Relaxed structures from a DFT study of these cases:
- tricarbonyl(2,3-dimethylbutadiene)ruthenium adsorbed on a full inhibitor layer of butylphosphonic acid (bound by BuPO3H2 → PC4H10O3* + ½ H2; 5.4 per nm²) on bare Cu(111)
- the reaction Ru(dmbd)(CO)3 → Ru(CO)3* + dmbd* (Ru(dmbd)(CO)3 = tricarbonyl(2,3-dimethylbutadiene)ruthenium) at a full inhibitor layer of butylphosphonic acid (bound by BuPO3H2 → PC4H10O3* + ½ H2; 5.4 per nm²) on bare Cu(111)
- the reaction Ru(dmbd)(CO)3 → Ru(dmbd)(CO)2* + CO* (Ru(dmbd)(CO)3 = tricarbonyl(2,3-dimethylbutadiene)ruthenium) at a full inhibitor layer of butylphosphonic acid (bound by BuPO3H2 → PC4H10O3* + ½ H2; 5.4 per nm²) on bare Cu(111)
- the reaction [C4H10O3P]* + Ru(dmbd)(CO)3 → [C4H10O3P]Ru(dmbd)(CO)2* + CO (Ru(dmbd)(CO)3 = tricarbonyl(2,3-dimethylbutadiene)ruthenium) at a full inhibitor layer of butylphosphonic acid (bound by BuPO3H2 → PC4H10O3* + ½ H2; 5.4 per nm²) on bare Cu(111)
- tricarbonyl(2,3-dimethylbutadiene)ruthenium adsorbed on a full inhibitor layer of butylphosphonic acid (bound by BuPO3H2 → PC4H10O3* + ½ H2; 5.4 per nm²), less one molecule per cell, on bare Cu(111)
- the reaction Ru(dmbd)(CO)3 → Ru(dmbd)(CO)2* + CO* (Ru(dmbd)(CO)3 = tricarbonyl(2,3-dimethylbutadiene)ruthenium) at a full inhibitor layer of butylphosphonic acid (bound by BuPO3H2 → PC4H10O3* + ½ H2; 5.4 per nm²), less one molecule per cell, on bare Cu(111)
- the reaction [C4H10O3P]* + Ru(dmbd)(CO)3 → [C4H10O3P]Ru(dmbd)(CO)2* + CO (Ru(dmbd)(CO)3 = tricarbonyl(2,3-dimethylbutadiene)ruthenium) at a full inhibitor layer of butylphosphonic acid (bound by BuPO3H2 → PC4H10O3* + ½ H2; 5.4 per nm²), less one molecule per cell, on bare Cu(111)
- the reaction Ru(dmbd)(CO)3 → Ru(CO)3* + dmbd* (Ru(dmbd)(CO)3 = tricarbonyl(2,3-dimethylbutadiene)ruthenium) at a full inhibitor layer of butylphosphonic acid (bound by BuPO3H2 → PC4H10O3* + ½ H2; 5.4 per nm²), less one molecule per cell, on bare Cu(111)

They can include metastable forms and reference structures, such as a clean host or a free molecule. Learned potentials proposed many of the starting structures, and made any amorphous part.

A slab (C37Cu108H80O24P7Ru), relaxed in r2SCAN+rVV10 with the first 54 atoms held:
257
Lattice="13.0813 0 0 -6.5407 11.3288 0 0 0 32.5" pbc="T T F"
Cu 2.907 0 6
Cu 7.267 0 6
Cu 11.628 0 6
Cu 0.727 1.259 6
Cu 5.087 1.259 6
Cu 9.448 1.259 6
Cu -1.454 2.518 6
Cu 2.907 2.518 6
Cu 7.267 2.518 6
Cu 0.727 3.776 6
Cu 5.087 3.776 6
Cu 9.448 3.776 6
Cu -1.454 5.035 6
Cu 2.907 5.035 6
Cu 7.267 5.035 6
Cu -3.634 6.294 6
Cu 0.727 6.294 6
Cu 5.087 6.294 6
Cu -1.454 7.553 6
Cu 2.907 7.553 6
Cu 7.267 7.553 6
Cu -3.634 8.811 6
Cu 0.727 8.811 6
Cu 5.087 8.811 6
Cu -5.814 10.07 6
Cu -1.453 10.07 6
Cu 2.907 10.07 6
Cu 1.454 0 8.056
Cu 5.814 0 8.056
Cu 10.174 0 8.056
Cu -0.727 1.259 8.056
Cu 3.634 1.259 8.056
Cu 7.994 1.259 8.056
Cu 1.454 2.518 8.056
Cu 5.814 2.518 8.056
Cu 10.174 2.518 8.056
Cu -0.727 3.776 8.056
Cu 3.634 3.776 8.056
Cu 7.994 3.776 8.056
Cu -2.907 5.035 8.056
Cu 1.454 5.035 8.056
Cu 5.814 5.035 8.056
Cu -0.727 6.294 8.056
Cu 3.634 6.294 8.056
Cu 7.994 6.294 8.056
Cu -2.907 7.553 8.056
Cu 1.454 7.553 8.056
Cu 5.814 7.553 8.056
Cu -5.087 8.811 8.056
Cu -0.727 8.811 8.056
Cu 3.634 8.811 8.056
Cu -2.907 10.07 8.056
Cu 1.454 10.07 8.056
Cu 5.814 10.07 8.056
Cu 4.344 0.005 10.09
Cu 2.177 1.237 10.144
Cu 6.534 1.237 10.094
Cu 10.9 1.229 10.094
Cu -0.001 2.507 10.084
Cu 4.335 2.507 10.082
Cu 8.737 2.491 10.122
Cu 2.163 3.751 10.121
Cu 6.538 3.763 10.089
Cu 10.896 3.772 10.116
Cu 0.003 5.041 10.11
Cu 4.351 5.023 10.107
Cu 8.719 4.993 10.089
Cu -2.178 6.277 10.141
Cu 2.156 6.297 10.104
Cu 6.52 6.266 10.094
Cu -0.028 7.542 10.11
Cu 4.367 7.528 10.116
Cu 8.708 7.52 10.066
Cu -2.185 8.796 10.08
Cu 2.191 8.817 10.103
Cu 6.514 8.808 10.131
Cu -4.378 10.052 10.113
Cu -0.018 10.073 10.095
Cu 4.355 10.06 10.141
Cu 2.158 11.312 10.112
Cu 6.542 11.3 10.104
Cu 0.748 1.245 12.108
Cu 9.456 1.219 12.137
Cu 5.064 1.252 12.085
Cu 7.296 2.495 12.077
Cu 11.616 2.489 12.068
Cu 0.713 3.77 12.119
Cu 5.071 3.766 12.081
Cu 2.881 5.038 12.092
Cu 7.253 4.985 12.105
Cu 9.449 6.24 12.076
Cu 7.241 7.525 12.063
Cu 2.891 7.563 12.107
Cu -3.666 8.735 12.058
Cu 0.718 8.84 12.072
Cu -1.466 10.075 12.069
Cu 5.12 11.303 12.132
Cu 2.875 2.511 12.194
Cu 9.474 3.696 12.207
Cu -1.453 5.013 12.164
Cu 5.069 6.237 12.182
Cu 0.736 6.38 12.168
Cu -1.47 7.563 12.192
Cu 5.068 8.785 12.189
Cu 7.29 9.99 12.208
Cu 2.885 10.057 12.173
Cu -3.643 11.285 12.161
Cu 0.674 11.316 12.176
O 8.193 5.922 13.747
O -0.387 0.937 13.813
O 5.53 2.46 13.753
O 9.641 0.072 13.907
O -0.247 4.183 13.897
O -2.57 10.518 13.904
O -2.383 7.995 14.059
O 4.332 8.566 14.09
O 5.099 6.143 14.233
O 0.5 6.618 14.169
O 0.595 11.297 14.244
O 9.312 3.711 14.299
O -5.791 10.053 14.297
O 3.085 2.445 14.39
H 2.271 3.838 14.734
P 0.507 5.22 14.746
P 8.899 5.085 14.827
H -2.699 6.714 14.816
P -2.251 9.33 14.813
P 0.282 0.062 14.879
P 8.492 0.231 14.908
P 4.529 2.646 14.898
O 2.031 4.79 14.872
H 4.823 4.88 14.946
H -0.251 10.203 14.894
H 2.086 1.384 15.016
H 8.859 2.429 15.015
P 4.944 7.483 14.965
H 6.731 8.744 14.992
O -2.925 5.87 15.334
O -0.805 9.503 15.385
O 4.698 4.051 15.542
O 6.352 7.958 15.499
O 1.462 0.83 15.574
O 8.544 1.646 15.579
H 4.964 10.379 15.815
H 4.719 0.538 15.932
H -4.24 8.76 15.927
H 1.848 9.44 15.919
H 7.012 4.252 15.956
H 3.08 6.618 16.08
C 7.838 4.907 16.25
C 5.691 11.086 16.226
C 4.873 1.564 16.273
H -1.399 3.492 16.289
C -3.316 9.245 16.255
C 2.105 10.436 16.296
H 11.698 0.692 16.424
C -0.108 5.203 16.429
H 7.408 5.898 16.432
C 3.934 7.212 16.423
H 5.942 1.674 16.485
H -0.941 5.902 16.497
H -3.586 10.269 16.533
H 3.156 10.416 16.587
H 0.254 3.081 16.711
H 3.544 8.187 16.725
C -0.543 3.814 16.894
H 0.7 5.595 17.054
H -2.367 7.502 17.128
H 0.194 10.851 17.222
H 2.964 1.781 17.27
H 9.021 3.417 17.279
H 5.044 5.575 17.306
H 6.956 9.663 17.252
C -2.706 8.494 17.442
C 4.028 1.879 17.51
C 8.537 4.374 17.499
C 6.349 10.539 17.495
C 1.247 10.799 17.51
C 4.618 6.534 17.611
H 4.187 2.922 17.805
H 9.329 5.07 17.796
H -1.814 9.023 17.796
H 8.071 0.467 17.868
H -6.044 11.29 17.899
H 5.452 7.155 17.96
H 4.683 9.359 18.145
H 8.499 7.785 18.207
H 10.823 2.114 18.256
H 6.736 3.545 18.323
H 1.121 8.792 18.255
C -0.909 3.805 18.373
H 2.809 5.68 18.384
H -2.308 11.248 18.367
H -1.673 4.569 18.559
C -3.71 8.339 18.579
C 1.406 9.78 18.632
C 5.324 10.147 18.553
C 4.369 0.962 18.677
H -0.616 1.695 18.748
C 7.559 4.192 18.653
C -1.401 2.448 18.849
C 3.632 6.304 18.752
H 4.665 10.998 18.76
H 5.431 1.069 18.92
H 7.105 5.16 18.894
H -4.082 9.329 18.871
H 2.464 9.714 18.911
H -0.032 4.109 18.953
H 3.18 7.262 19.039
O 0.209 6.702 19.396
H -2.752 6.638 19.524
H -0.491 10.103 19.637
H 2.459 1.147 19.688
H 8.623 2.611 19.685
H 4.695 4.677 19.717
H 6.595 8.786 19.662
C -3.121 7.632 19.791
C 5.964 9.659 19.845
C 3.526 1.247 19.91
H 11.366 2.465 19.896
C 8.214 3.602 19.893
C 0.578 10.127 19.861
C 4.268 5.651 19.97
H 9.039 4.234 20.237
H -2.277 8.195 20.199
H 0.817 11.13 20.225
H 3.694 2.268 20.263
H 6.598 10.435 20.285
H 5.072 6.271 20.376
C 0.384 6.645 20.527
H -3.86 7.515 20.588
H 5.211 9.381 20.585
H 3.764 0.566 20.73
H 7.503 3.506 20.717
H 0.76 9.428 20.679
H 3.531 5.505 20.764
H 0.33 3.262 20.926
H 2.027 3.575 21.302
C 1.051 3.362 21.735
H -1.381 4.579 21.905
H 1.118 2.391 22.236
O 3.186 8.265 22.248
C 2.217 7.653 22.31
Ru 0.621 6.608 22.421
C 0.604 4.405 22.715
C -0.745 4.905 22.721
H 3.363 4.297 22.788
C -0.632 7.993 22.827
O -1.395 8.801 23.106
C 2.944 4.601 23.745
H -1.268 5.047 23.659
C 1.498 4.987 23.661
H 3.539 5.425 24.139
H 3.052 3.76 24.437
C 0.953 6.005 24.515
H -0.014 5.862 24.981
H 1.661 6.552 25.127

A slab (C37Cu108H80O24P7Ru), relaxed in r2SCAN+rVV10 with the first 54 atoms held:
257
Lattice="13.0813 0 0 -6.5407 11.3288 0 0 0 32.5" pbc="T T F"
Cu 2.907 0 6
Cu 7.267 0 6
Cu 11.628 0 6
Cu 0.727 1.259 6
Cu 5.087 1.259 6
Cu 9.448 1.259 6
Cu -1.454 2.518 6
Cu 2.907 2.518 6
Cu 7.267 2.518 6
Cu 0.727 3.776 6
Cu 5.087 3.776 6
Cu 9.448 3.776 6
Cu -1.454 5.035 6
Cu 2.907 5.035 6
Cu 7.267 5.035 6
Cu -3.634 6.294 6
Cu 0.727 6.294 6
Cu 5.087 6.294 6
Cu -1.454 7.553 6
Cu 2.907 7.553 6
Cu 7.267 7.553 6
Cu -3.634 8.811 6
Cu 0.727 8.811 6
Cu 5.087 8.811 6
Cu -5.814 10.07 6
Cu -1.453 10.07 6
Cu 2.907 10.07 6
Cu 1.454 0 8.056
Cu 5.814 0 8.056
Cu 10.174 0 8.056
Cu -0.727 1.259 8.056
Cu 3.634 1.259 8.056
Cu 7.994 1.259 8.056
Cu 1.454 2.518 8.056
Cu 5.814 2.518 8.056
Cu 10.174 2.518 8.056
Cu -0.727 3.776 8.056
Cu 3.634 3.776 8.056
Cu 7.994 3.776 8.056
Cu -2.907 5.035 8.056
Cu 1.454 5.035 8.056
Cu 5.814 5.035 8.056
Cu -0.727 6.294 8.056
Cu 3.634 6.294 8.056
Cu 7.994 6.294 8.056
Cu -2.907 7.553 8.056
Cu 1.454 7.553 8.056
Cu 5.814 7.553 8.056
Cu -5.087 8.811 8.056
Cu -0.727 8.811 8.056
Cu 3.634 8.811 8.056
Cu -2.907 10.07 8.056
Cu 1.454 10.07 8.056
Cu 5.814 10.07 8.056
Cu 8.729 0.009 10.112
Cu 6.547 1.237 10.099
Cu 10.893 1.236 10.133
Cu 2.166 1.257 10.086
Cu 4.346 2.485 10.1
Cu 6.539 3.759 10.086
Cu -0.016 4.993 10.104
Cu 4.335 5.03 10.128
Cu 8.712 5.013 10.088
Cu -2.183 6.285 10.103
Cu 2.19 6.27 10.124
Cu 6.512 6.286 10.101
Cu -0.012 7.53 10.051
Cu 4.333 7.512 10.108
Cu 8.706 7.557 10.086
Cu -2.199 8.797 10.095
Cu 2.17 8.775 10.108
Cu 6.548 8.796 10.097
Cu -4.365 10.052 10.077
Cu 0.016 10.07 10.077
Cu 4.353 10.06 10.066
Cu -2.167 11.312 10.125
Cu 6.527 11.32 10.089
Cu -0.029 2.508 10.151
Cu 8.727 2.509 10.169
Cu 2.156 3.757 10.163
Cu 10.879 3.767 10.164
Cu -3.638 6.317 12.036
Cu 0.726 6.271 12.039
Cu 5.082 8.763 12.032
Cu -3.604 11.306 12.05
Cu 0.708 1.242 12.103
Cu 7.243 2.528 12.117
Cu 5.069 3.768 12.051
Cu 7.207 5.007 12.081
Cu -1.423 7.549 12.138
Cu 7.23 7.58 12.13
Cu 0.716 8.756 12.114
Cu -1.413 10.04 12.15
Cu 2.923 10.017 12.068
Cu 7.243 10.015 12.093
Cu 0.797 11.243 12.147
Cu 5.082 11.226 12.133
Cu 5.113 1.186 12.163
Cu 9.44 1.237 12.22
Cu 2.918 2.463 12.151
Cu 11.59 2.482 12.185
Cu 0.659 3.741 12.238
Cu 9.4 3.809 12.248
Cu 2.866 5.006 12.198
Cu -1.49 5.064 12.155
Cu 5.061 6.273 12.217
Cu 2.877 7.557 12.229
Cu -3.604 8.792 12.163
O 7.924 6.296 13.636
C -0.619 8.851 13.574
O -5.056 11.054 13.678
O 6.208 1.847 13.79
O 10.69 1.906 13.968
O 8.032 0.126 14.088
O -1.348 5.737 14.094
O -3.589 9.048 14.137
O 3.164 2.318 14.157
O 2.702 4.829 14.212
O 3.083 7.902 14.185
O 5.029 10.879 14.171
O 0.152 3.713 14.326
O 9.142 4.237 14.332
O 5.119 6.356 14.264
O -0.624 8.791 14.736
P -4.197 10.299 14.725
H 3.354 0.905 14.804
P 7.169 1.169 14.789
H 5.006 4.933 14.773
P 8.586 5.574 14.823
P 11.389 0.893 14.879
H -0.076 2.355 14.908
H 8.511 2.956 14.94
P 3.323 3.626 14.922
H -2.553 6.451 14.92
H 5.094 9.495 14.853
P -0.403 4.961 15.013
H 1.611 5.628 14.952
P 4.28 7.429 14.987
O 4.842 3.977 15.115
O -3.093 11.314 15.202
O -0.3 1.459 15.336
O 5.226 8.629 15.353
O 8.028 2.269 15.499
O 0.777 5.894 15.456
O -3.397 6.494 15.454
H 6.692 4.653 15.849
H -0.904 11.009 15.821
H 6.926 10.199 16.049
H 9.604 0.054 16.146
C 6.25 0.509 16.17
H -2.195 4.035 16.195
C 7.475 5.325 16.195
H 7.915 8.763 16.214
C -5.133 9.856 16.198
C 10.484 0.647 16.402
H 5.563 1.318 16.441
H 1.672 2.829 16.378
H 7.009 6.284 16.443
C 2.581 3.412 16.544
C -1.312 4.597 16.518
H 4.146 5.706 16.596
H 2.685 6.686 16.562
C 3.776 6.734 16.581
H 10.118 1.633 16.709
H 2.266 4.404 16.876
H -1.675 5.573 16.861
H 8.783 3.848 17.063
H 1.031 10.475 17.2
H 5.017 10.308 17.256
C 7.101 0.118 17.379
H 3.669 1.729 17.367
H -0.373 2.861 17.394
C 8.174 4.691 17.4
H 1.817 0.162 17.538
H 7.904 0.846 17.514
C -4.585 10.403 17.516
C 4.73 11.325 17.539
C 3.434 2.765 17.632
H -3.505 10.234 17.583
H 12.201 0.549 17.718
H 4.388 3.296 17.716
C -0.602 3.896 17.668
H 6.438 3.551 17.873
H 0.345 4.39 17.894
H 8.864 5.406 17.858
C 4.219 7.403 17.88
H 5.298 7.598 17.871
O 0.895 7.921 17.9
H 3.726 8.375 17.993
H -3.212 7.381 18.328
C 7.169 4.16 18.415
C 0.226 7.32 18.621
H 6.718 9.872 18.587
H -1.078 10.681 18.554
H 2.984 10.705 18.606
C 6.275 0.083 18.66
H 10.604 3.547 18.673
H 7.999 8.692 18.71
C -5.285 9.768 18.711
H 5.79 1.058 18.778
C 3.889 11.283 18.809
H 1.788 2.218 18.898
C -1.466 3.886 18.922
H 6.608 4.993 18.859
H 4.358 5.523 18.897
H 10.089 0.972 19.038
H 8.311 2.447 19.041
C 2.712 2.801 18.975
H 2.789 6.284 19.03
H -2.278 8.782 18.997
C 3.865 6.49 19.054
H 2.403 3.832 19.184
C -2.639 7.774 19.162
H -1.643 4.942 19.264
C 7.816 3.308 19.495
H -0.821 2.004 19.724
H 8.455 6.127 19.76
H 4.909 9.673 19.84
H 0.988 10.105 19.864
C 0.562 11.111 19.903
H 7.928 0.488 20
H 3.842 1.244 19.98
C -0.897 3.044 20.049
Ru -0.903 6.711 19.996
C -4.862 10.372 20.042
C 4.595 10.701 20.023
H 1.447 0.112 20.078
C 3.557 2.287 20.131
H 8.572 3.862 20.054
H 4.476 2.874 20.229
H 7.081 2.929 20.209
H -3.786 10.264 20.203
H 0.101 3.376 20.334
H 5.486 11.273 20.287
C 4.245 7.038 20.42
C -3.015 7.349 20.478
H 5.308 7.295 20.459
H -1.125 9.308 20.563
C 8.842 6.516 20.699
H 3.677 7.941 20.654
H -0.04 11.187 20.811
H -1.532 3.072 20.936
H -5.374 9.895 20.882
H 3.933 10.695 20.893
C 0.44 5.926 21.048
H 3.017 2.354 21.077
H 8.063 7.152 21.133
H 4.043 6.309 21.206
C -0.981 8.432 21.185
H 9.001 5.687 21.389
C -2.142 7.648 21.554
O 1.281 5.469 21.695
H -0.221 8.573 21.947
H -2.877 6.251 23.045
C -2.391 7.222 22.97
H -1.451 7.176 23.519
H -3.032 7.952 23.477
